Relaxed surfaces of SrSnAs2 (R-3m)

Miller indices refer to the conventional cell with roughly a = 4.1 Å, c = 20.8 Å. A slab's termination, or an adsorbate's site, needn't be the most stable one. Unless it was free, the lattice is the bulk crystal's, which may come from another functional.

A (1 0 -1 10) slab (14 As, 7 Sn and 7 Sr atoms), relaxed in r2SCAN with the first 12 atoms held:
28
Lattice="4.1465 0 0 0 13.9303 0 0 0 29.4092" pbc="T T F"
As 2.073 9.837 12.06
As 0 2.595 12.525
Sn 2.073 0.794 13.211
Sr 0 7.759 13.211
As 0 12.923 13.896
As 2.073 5.681 14.362
Sn 0 3.88 15.047
Sr 2.073 10.845 15.047
As 2.073 2.078 15.733
As 0 8.766 16.199
Sr 0 0 16.884
Sn 2.073 6.965 16.884
Sn 0 5.172 7.844
As 2.073 3.49 8.438
Sr 0 1.522 9.414
Sn 2.073 8.438 9.649
As 0 6.716 10.275
As 2.073 13.412 10.677
Sr 2.073 4.668 11.283
Sn 0 11.753 11.551
As 0 5.221 17.606
As 2.073 11.929 18.118
Sn 0 10.105 18.456
Sr 2.073 3.32 18.722
As 2.073 8.386 19.388
Sr 0 6.407 20.545
As 0 3.021 21.236
As 2.073 4.291 21.831

A (10-11) slab (8 As, 4 Sn and 4 Sr atoms), relaxed in r2SCAN with the first 6 atoms held:
16
Lattice="4.1465 0 0 -2.0732 7.2256 0 0 0 28.6351" pbc="T T F"
As 2.073 5.598 12.172
Sr 2.073 0.595 13.012
As 0 2.817 13.852
Sn 2.073 4.505 14.783
As 0 6.193 15.713
Sr 0 1.19 16.553
Sn 2.073 3.371 7.897
As 0 4.961 8.741
Sr 2.073 7.2 9.368
As 2.073 2.154 10.351
Sn 0 3.915 11.307
As 2.073 3.25 17.774
Sn 0 4.904 17.983
As 0 0.07 19.806
As 0 6.001 20.401
Sr 2.073 2.186 20.576

A (0001) slab (8 As, 4 Sn and 4 Sr atoms), relaxed in r2SCAN:
16
Lattice="4.1465 0 0 0 7.1819 0 0 0 29.6515" pbc="T T F"
As 2.073 4.207 7.953
As 0 2.944 8.833
Sr 0 6.75 8.914
Sn 0 4.481 11.197
Sn 2.073 1.034 11.526
As 2.073 3.483 12.681
As 0 7.176 12.925
Sr 0 2.42 14.837
Sr 2.073 5.959 14.814
As 2.073 1.203 16.726
As 0 4.896 16.971
Sn 0 0.163 18.126
Sn 2.073 3.898 18.454
Sr 2.073 1.629 20.738
As 2.073 5.435 20.819
As 0 4.172 21.699

A (10-14) slab (10 As, 5 Sn and 5 Sr atoms), relaxed in r2SCAN with the first 8 atoms held:
20
Lattice="4.1465 0 0 0 8.5849 0 0 0 30.152" pbc="T T F"
As 2.073 6.376 13.51
Sr 0 4.005 13.661
Sn 0 8.298 13.661
As 2.073 1.634 13.812
As 0 8.379 16.491
Sn 2.073 1.716 16.642
Sr 2.073 6.008 16.642
As 0 3.637 16.793
As 2.073 4.854 6.931
Sn 0 3.397 7.872
Sr 0 6.739 8.25
Sr 2.073 2.049 10.475
As 0 4.383 10.535
Sn 2.073 6.323 10.89
As 0 8.399 10.866
Sn 0 3.431 19.401
As 2.073 1.82 19.585
Sr 0 8.217 19.677
As 2.073 5.972 19.868
As 0 5.33 21.134
